Relaxed structures: P-3m1 AgScSe2(10-10) on P63mc ZnO(0001)A

3 cells of AgScSe2(10-10) on 8 of ZnO(0001)A, with [0001] along [11-20]; the film is strained by −1.9% and −3.9% in the plane and +2.9% along its normal. The learned potential PET-MAD placed the film on the substrate, for up to three pairs of terminations. DFT then relaxed up to 6 Å on each side of the interface, with the rest of the substrate held and the rest of the film rigid, and the same atoms of each slab alone.

The interface (21 Ag, 72 O, 21 Sc, 42 Se and 72 Zn atoms), relaxed in r2SCAN+rVV10:
228
Lattice="6.4641 0 0 0 11.1961 0 0 0 60.48" pbc="T T F"
O 1.612 0.902 6.866
O 6.432 3.749 6.871
O 3.259 3.75 6.869
O 4.845 6.5 6.866
O 0.027 9.348 6.869
O 3.2 9.347 6.871
Zn 0.236 2.005 7.448
Zn 2.99 2.005 7.444
Zn 1.613 4.393 7.438
Zn 4.846 4.667 7.375
Zn 3.468 7.602 7.448
Zn 6.222 7.603 7.444
Zn 4.845 9.991 7.438
Zn 1.614 10.265 7.375
O 3.242 1.861 9.383
O 6.452 1.861 9.387
O 1.615 4.678 9.38
O 4.847 4.666 9.424
O 0.01 7.459 9.383
O 3.22 7.459 9.387
O 1.615 10.264 9.424
O 4.848 10.276 9.38
Zn 1.615 0.912 10.023
Zn 4.846 0.931 10.026
Zn 3.249 3.742 10.021
Zn 6.445 3.743 10.022
Zn 1.614 6.529 10.026
Zn 4.847 6.51 10.023
Zn 0.017 9.341 10.021
Zn 3.213 9.341 10.022
O 1.616 0.933 11.993
O 4.848 0.933 11.993
O 0 3.732 11.993
O 3.232 3.732 11.993
O 1.616 6.531 11.993
O 4.848 6.531 11.993
O 0 9.33 11.993
O 3.232 9.33 11.993
Zn 0 1.866 12.618
Zn 3.232 1.866 12.618
Zn 1.616 4.665 12.618
Zn 4.848 4.665 12.618
Zn 0 7.464 12.618
Zn 3.232 7.464 12.618
Zn 1.616 10.263 12.618
Zn 4.848 10.263 12.618
O 0 1.866 14.594
O 3.232 1.866 14.594
O 1.616 4.665 14.594
O 4.848 4.665 14.594
O 0 7.464 14.594
O 3.232 7.464 14.594
O 1.616 10.263 14.594
O 4.848 10.263 14.594
Zn 1.616 0.933 15.219
Zn 4.848 0.933 15.219
Zn 0 3.732 15.219
Zn 3.232 3.732 15.219
Zn 1.616 6.531 15.219
Zn 4.848 6.531 15.219
Zn 0 9.33 15.219
Zn 3.232 9.33 15.219
O 1.616 0.933 17.194
O 4.848 0.933 17.194
O 0 3.732 17.194
O 3.232 3.732 17.194
O 1.616 6.531 17.194
O 4.848 6.531 17.194
O 0 9.33 17.194
O 3.232 9.33 17.194
Zn 0 1.866 17.82
Zn 3.232 1.866 17.82
Zn 1.616 4.665 17.82
Zn 4.848 4.665 17.82
Zn 0 7.464 17.82
Zn 3.232 7.464 17.82
Zn 1.616 10.263 17.82
Zn 4.848 10.263 17.82
O 0 1.866 19.795
O 3.232 1.866 19.795
O 1.616 4.665 19.795
O 4.848 4.665 19.795
O 0 7.464 19.795
O 3.232 7.464 19.795
O 1.616 10.263 19.795
O 4.848 10.263 19.795
Zn 1.616 0.933 20.421
Zn 4.848 0.933 20.421
Zn 0 3.732 20.421
Zn 3.232 3.732 20.421
Zn 1.616 6.531 20.421
Zn 4.848 6.531 20.421
Zn 0 9.33 20.421
Zn 3.232 9.33 20.421
O 1.616 0.933 22.396
O 4.848 0.933 22.396
O 0 3.732 22.396
O 3.232 3.732 22.396
O 1.616 6.531 22.396
O 4.848 6.531 22.396
O 0 9.33 22.396
O 3.232 9.33 22.396
Zn 0 1.866 23.022
Zn 3.232 1.866 23.022
Zn 1.616 4.665 23.022
Zn 4.848 4.665 23.022
Zn 0 7.464 23.022
Zn 3.232 7.464 23.022
Zn 1.616 10.263 23.022
Zn 4.848 10.263 23.022
O 6.454 1.848 24.981
O 3.252 1.861 24.984
O 1.615 4.668 24.993
O 4.834 4.697 25.025
O 0.039 7.427 25.013
O 3.254 7.458 24.996
O 4.827 10.211 24.965
O 1.58 10.315 24.986
Zn 4.85 0.875 25.593
Zn 0 3.711 25.559
Zn 3.215 3.713 25.601
Zn 3.18 9.337 25.582
Zn 6.458 9.316 25.589
Zn 1.625 0.98 25.66
Zn 1.668 6.522 25.685
Zn 4.863 6.575 25.671
O 4.857 0.73 27.528
O 6.43 3.692 27.53
O 6.442 9.276 27.542
O 3.041 9.376 27.519
O 1.653 1.115 27.627
O 3.213 3.721 27.592
O 1.782 6.489 27.662
O 4.891 6.561 27.723
Zn 4.833 4.651 27.934
Zn 1.503 10.385 28.127
Zn 1.582 4.614 28.233
Zn 4.765 10.111 28.233
Zn 3.366 1.848 28.307
Zn 6.327 1.831 28.297
Zn 0.122 7.462 28.26
Zn 3.316 7.638 28.414
O 4.72 2.21 29.715
O 4.408 8.871 29.766
Se 0.779 11.124 30.358
Se 1.111 3.82 30.534
Se 0.968 7.419 30.561
Sc 5.664 1.923 31.31
Sc 5.534 9.209 31.263
Ag 2.472 1.717 31.663
Ag 2.463 9.43 31.72
Ag 2.712 5.561 31.791
Sc 6.075 5.581 31.954
Se 4.293 11.194 32.687
Se 4.405 3.735 32.809
Se 4.336 7.392 32.813
Se 0.835 1.845 33.904
Se 0.787 9.312 33.906
Se 0.986 5.59 34.102
Ag 2.572 11.166 34.999
Ag 2.617 3.588 35.06
Sc 5.826 3.69 35.148
Sc 5.809 7.47 35.148
Ag 2.59 7.616 35.087
Sc 5.815 11.183 35.051
Se 4.282 1.854 36.284
Se 4.282 5.586 36.284
Se 4.282 9.318 36.284
Se 0.84 3.692 37.379
Se 0.84 7.424 37.379
Se 0.84 11.156 37.379
Ag 2.56 1.837 38.561
Sc 5.792 1.837 38.561
Ag 2.56 5.569 38.561
Sc 5.792 5.569 38.561
Ag 2.56 9.301 38.561
Sc 5.792 9.302 38.561
Se 4.282 3.72 39.745
Se 4.282 7.452 39.745
Se 4.282 11.184 39.745
Se 0.84 1.826 40.84
Se 0.84 5.558 40.84
Se 0.84 9.29 40.84
Ag 2.56 3.703 42.022
Sc 5.792 3.704 42.022
Ag 2.56 7.435 42.022
Sc 5.792 7.436 42.022
Ag 2.56 11.167 42.022
Sc 5.792 11.168 42.022
Se 4.282 1.854 43.205
Se 4.282 5.586 43.205
Se 4.282 9.318 43.205
Se 0.84 3.692 44.301
Se 0.84 7.424 44.301
Se 0.84 11.156 44.301
Ag 2.56 1.837 45.483
Sc 5.792 1.837 45.483
Ag 2.56 5.569 45.483
Sc 5.792 5.569 45.483
Ag 2.56 9.301 45.483
Sc 5.792 9.302 45.483
Se 4.282 3.72 46.666
Se 4.282 7.452 46.666
Se 4.282 11.184 46.666
Se 0.84 1.826 47.762
Se 0.84 5.558 47.762
Se 0.84 9.29 47.762
Sc 5.789 3.693 48.934
Sc 5.789 7.425 48.934
Sc 5.789 11.157 48.934
Ag 2.476 3.69 48.969
Ag 2.476 7.422 48.969
Ag 2.476 11.154 48.969
Se 4.215 1.828 50.015
Se 4.215 5.56 50.015
Se 4.215 9.292 50.015
Se 0.743 3.696 51.326
Se 0.743 7.428 51.326
Se 0.743 11.16 51.326
Ag 2.529 1.828 52.331
Sc 5.491 1.828 52.305
Ag 2.529 5.56 52.331
Sc 5.491 5.56 52.305
Ag 2.529 9.292 52.331
Sc 5.491 9.292 52.305
Se 4.191 3.696 53.599
Se 4.191 7.428 53.599
Se 4.191 11.161 53.599

The strained slab of P-3m1 AgScSe2(10-10) alone (21 Ag, 21 Sc and 42 Se atoms), relaxed in r2SCAN+rVV10:
84
Lattice="6.4641 0 0 0 11.1961 0 0 0 38.4" pbc="T T F"
Se 0.891 3.706 7.663
Se 0.892 7.439 7.663
Se 0.884 11.171 7.659
Ag 2.59 1.836 8.821
Ag 2.593 5.573 8.82
Ag 2.591 9.31 8.819
Sc 6.059 1.841 8.95
Sc 6.06 9.303 8.95
Sc 6.061 5.573 8.95
Se 4.334 3.707 9.909
Se 4.335 7.439 9.908
Se 4.334 11.171 9.909
Se 0.897 1.842 11.213
Se 0.898 5.574 11.215
Se 0.897 9.307 11.214
Ag 2.643 3.712 12.212
Ag 2.645 7.446 12.209
Ag 2.641 11.178 12.214
Sc 5.786 3.708 12.304
Sc 5.787 7.44 12.304
Sc 5.786 11.172 12.304
Se 4.261 1.846 13.464
Se 4.261 5.578 13.464
Se 4.261 9.31 13.464
Se 0.819 3.684 14.56
Se 0.819 7.416 14.56
Se 0.819 11.148 14.56
Ag 2.539 1.829 15.742
Sc 5.771 1.829 15.742
Ag 2.539 5.561 15.742
Sc 5.771 5.561 15.742
Ag 2.539 9.293 15.742
Sc 5.771 9.293 15.742
Se 4.261 3.712 16.925
Se 4.261 7.444 16.925
Se 4.261 11.176 16.925
Se 0.819 1.818 18.021
Se 0.819 5.55 18.021
Se 0.819 9.282 18.021
Ag 2.539 3.695 19.202
Sc 5.771 3.695 19.203
Ag 2.539 7.427 19.202
Sc 5.771 7.427 19.203
Ag 2.539 11.159 19.202
Sc 5.771 11.159 19.203
Se 4.261 1.846 20.386
Se 4.261 5.578 20.386
Se 4.261 9.31 20.386
Se 0.819 3.684 21.482
Se 0.819 7.416 21.482
Se 0.819 11.148 21.482
Ag 2.539 1.829 22.663
Sc 5.771 1.829 22.664
Ag 2.539 5.561 22.663
Sc 5.771 5.561 22.664
Ag 2.539 9.293 22.663
Sc 5.771 9.293 22.664
Se 4.261 3.712 23.847
Se 4.261 7.444 23.847
Se 4.261 11.176 23.847
Se 0.819 1.818 24.943
Se 0.819 5.55 24.943
Se 0.819 9.282 24.943
Ag 2.455 3.682 26.149
Sc 5.769 3.685 26.115
Ag 2.455 7.413 26.149
Sc 5.769 7.417 26.115
Ag 2.455 11.146 26.149
Sc 5.769 11.149 26.115
Se 4.194 1.82 27.195
Se 4.194 5.552 27.195
Se 4.194 9.284 27.195
Se 0.722 3.688 28.507
Se 0.722 7.42 28.507
Se 0.722 11.152 28.507
Ag 2.508 1.82 29.512
Sc 5.471 1.82 29.486
Ag 2.508 5.552 29.512
Sc 5.471 5.552 29.486
Ag 2.508 9.284 29.512
Sc 5.471 9.284 29.486
Se 4.17 3.688 30.779
Se 4.17 7.42 30.779
Se 4.17 11.152 30.779

The interface (21 Ag, 72 O, 21 Sc, 42 Se and 72 Zn atoms), relaxed in r2SCAN+rVV10:
228
Lattice="6.4641 0 0 0 11.1961 0 0 0 61.44" pbc="T T F"
Zn 4.852 2.805 6.907
Zn 1.62 8.403 6.907
O 4.848 1.049 7.74
O 3.323 3.683 7.744
O 6.37 3.686 7.742
O 1.616 6.647 7.74
O 0.091 9.281 7.744
O 3.138 9.284 7.742
O 1.618 0.936 7.823
O 4.85 6.534 7.823
Zn 1.617 4.669 8.145
Zn 4.849 10.267 8.145
Zn 0.112 1.801 8.516
Zn 3.119 1.805 8.514
Zn 4.846 4.797 8.519
Zn 3.344 7.399 8.516
Zn 6.351 7.403 8.514
Zn 1.614 10.395 8.519
O 1.617 4.664 10.219
O 4.849 10.262 10.219
O 3.227 1.868 10.462
O 6.459 1.868 10.46
O 4.847 4.663 10.462
O 3.227 7.466 10.46
O 6.46 7.466 10.462
O 1.615 10.261 10.462
Zn 4.846 0.889 11.009
Zn 0.038 3.752 11.011
Zn 3.193 3.752 11.011
Zn 1.614 6.487 11.009
Zn 3.27 9.35 11.011
Zn 6.425 9.35 11.011
Zn 1.614 0.933 11.053
Zn 4.846 6.531 11.053
O 1.616 0.933 12.996
O 4.848 0.933 12.996
O 0 3.732 12.996
O 3.232 3.732 12.996
O 1.616 6.531 12.996
O 4.848 6.531 12.996
O 0 9.33 12.996
O 3.232 9.33 12.996
Zn 0 1.866 13.621
Zn 3.232 1.866 13.621
Zn 1.616 4.665 13.621
Zn 4.848 4.665 13.621
Zn 0 7.464 13.621
Zn 3.232 7.464 13.621
Zn 1.616 10.263 13.621
Zn 4.848 10.263 13.621
O 0 1.866 15.597
O 3.232 1.866 15.597
O 1.616 4.665 15.597
O 4.848 4.665 15.597
O 0 7.464 15.597
O 3.232 7.464 15.597
O 1.616 10.263 15.597
O 4.848 10.263 15.597
Zn 1.616 0.933 16.222
Zn 4.848 0.933 16.222
Zn 0 3.732 16.222
Zn 3.232 3.732 16.222
Zn 1.616 6.531 16.222
Zn 4.848 6.531 16.222
Zn 0 9.33 16.222
Zn 3.232 9.33 16.222
O 1.616 0.933 18.198
O 4.848 0.933 18.198
O 0 3.732 18.198
O 3.232 3.732 18.198
O 1.616 6.531 18.198
O 4.848 6.531 18.198
O 0 9.33 18.198
O 3.232 9.33 18.198
Zn 0 1.866 18.823
Zn 3.232 1.866 18.823
Zn 1.616 4.665 18.823
Zn 4.848 4.665 18.823
Zn 0 7.464 18.823
Zn 3.232 7.464 18.823
Zn 1.616 10.263 18.823
Zn 4.848 10.263 18.823
O 0 1.866 20.799
O 3.232 1.866 20.799
O 1.616 4.665 20.799
O 4.848 4.665 20.799
O 0 7.464 20.799
O 3.232 7.464 20.799
O 1.616 10.263 20.799
O 4.848 10.263 20.799
Zn 1.616 0.933 21.424
Zn 4.848 0.933 21.424
Zn 0 3.732 21.424
Zn 3.232 3.732 21.424
Zn 1.616 6.531 21.424
Zn 4.848 6.531 21.424
Zn 0 9.33 21.424
Zn 3.232 9.33 21.424
O 1.616 0.933 23.4
O 4.848 0.933 23.4
O 0 3.732 23.4
O 3.232 3.732 23.4
O 1.616 6.531 23.4
O 4.848 6.531 23.4
O 0 9.33 23.4
O 3.232 9.33 23.4
Zn 0 1.866 24.025
Zn 3.232 1.866 24.025
Zn 1.616 4.665 24.025
Zn 4.848 4.665 24.025
Zn 0 7.464 24.025
Zn 3.232 7.464 24.025
Zn 1.616 10.263 24.025
Zn 4.848 10.263 24.025
O 6.442 1.833 25.98
O 3.227 1.928 26.008
O 1.625 4.675 25.973
O 4.866 4.667 26
O 3.204 7.457 26.025
O 6.457 7.479 25.992
O 1.672 10.263 25.997
O 4.837 10.264 25.955
Zn 1.62 0.948 26.532
Zn 0.047 3.714 26.63
Zn 4.848 6.534 26.561
Zn 6.453 9.378 26.599
Zn 4.819 0.893 26.655
Zn 3.215 3.814 26.719
Zn 1.566 6.488 26.7
Zn 3.303 9.335 26.71
O 0.041 3.586 28.539
O 0.041 9.454 28.514
O 1.628 0.946 28.58
O 4.724 0.931 28.584
O 4.843 6.551 28.618
O 3.338 3.839 28.687
O 1.489 6.584 28.653
O 3.264 9.26 28.683
Zn 3.209 1.995 28.843
Zn 3.14 7.393 28.872
Zn 1.696 10.246 28.853
Zn 6.366 1.759 28.969
Zn 5.033 4.649 28.986
Zn 6.412 7.641 28.978
Se 6.175 4.847 31.426
Se 6.326 1.129 31.506
Se 6.291 8.523 31.5
Ag 1.558 3.053 32.406
Ag 1.552 6.643 32.439
Ag 1.548 10.422 32.498
Sc 4.936 2.986 32.738
Sc 4.933 10.427 32.659
Sc 4.923 6.692 32.755
Se 3.227 1.107 33.63
Se 3.214 8.572 33.649
Se 3.188 4.833 33.677
Se 6.241 10.434 34.927
Se 6.261 2.978 34.963
Se 6.26 6.699 34.971
Ag 1.547 1.091 35.915
Ag 1.534 8.579 35.946
Ag 1.529 4.832 35.986
Sc 4.688 1.106 36.052
Sc 4.682 4.838 36.072
Sc 4.685 8.572 36.056
Se 3.151 2.968 37.207
Se 3.151 6.7 37.207
Se 3.151 10.432 37.207
Se 6.172 1.13 38.303
Se 6.172 4.862 38.303
Se 6.172 8.595 38.303
Ag 1.429 2.985 39.484
Sc 4.66 2.985 39.485
Ag 1.429 6.717 39.484
Sc 4.66 6.717 39.485
Ag 1.429 10.449 39.484
Sc 4.66 10.449 39.485
Se 3.151 1.102 40.668
Se 3.151 4.834 40.668
Se 3.151 8.566 40.668
Se 6.172 2.996 41.764
Se 6.172 6.729 41.764
Se 6.172 10.46 41.764
Ag 1.429 1.119 42.945
Sc 4.66 1.119 42.946
Ag 1.429 4.851 42.945
Sc 4.66 4.851 42.946
Ag 1.429 8.583 42.945
Sc 4.66 8.583 42.946
Se 3.151 2.968 44.129
Se 3.151 6.7 44.129
Se 3.151 10.432 44.129
Se 6.172 1.13 45.225
Se 6.172 4.862 45.225
Se 6.172 8.595 45.225
Ag 1.429 2.985 46.406
Sc 4.66 2.985 46.407
Ag 1.429 6.717 46.406
Sc 4.66 6.717 46.407
Ag 1.429 10.449 46.406
Sc 4.66 10.449 46.407
Se 3.151 1.102 47.59
Se 3.151 4.834 47.59
Se 3.151 8.566 47.59
Se 6.172 2.996 48.686
Se 6.172 6.729 48.686
Se 6.172 10.46 48.686
Ag 1.344 1.133 49.892
Sc 4.658 1.129 49.858
Ag 1.344 4.865 49.892
Sc 4.658 4.861 49.858
Ag 1.344 8.597 49.892
Sc 4.658 8.594 49.858
Se 3.084 2.994 50.938
Se 3.084 6.726 50.938
Se 3.084 10.459 50.938
Se 6.076 1.126 52.25
Se 6.076 4.858 52.25
Se 6.076 8.59 52.25
Sc 4.36 2.995 53.229
Sc 4.36 6.727 53.229
Sc 4.36 10.459 53.229
Ag 1.397 2.994 53.255
Ag 1.397 6.727 53.255
Ag 1.397 10.459 53.255
Se 3.06 1.126 54.522
Se 3.06 4.858 54.522
Se 3.06 8.59 54.522
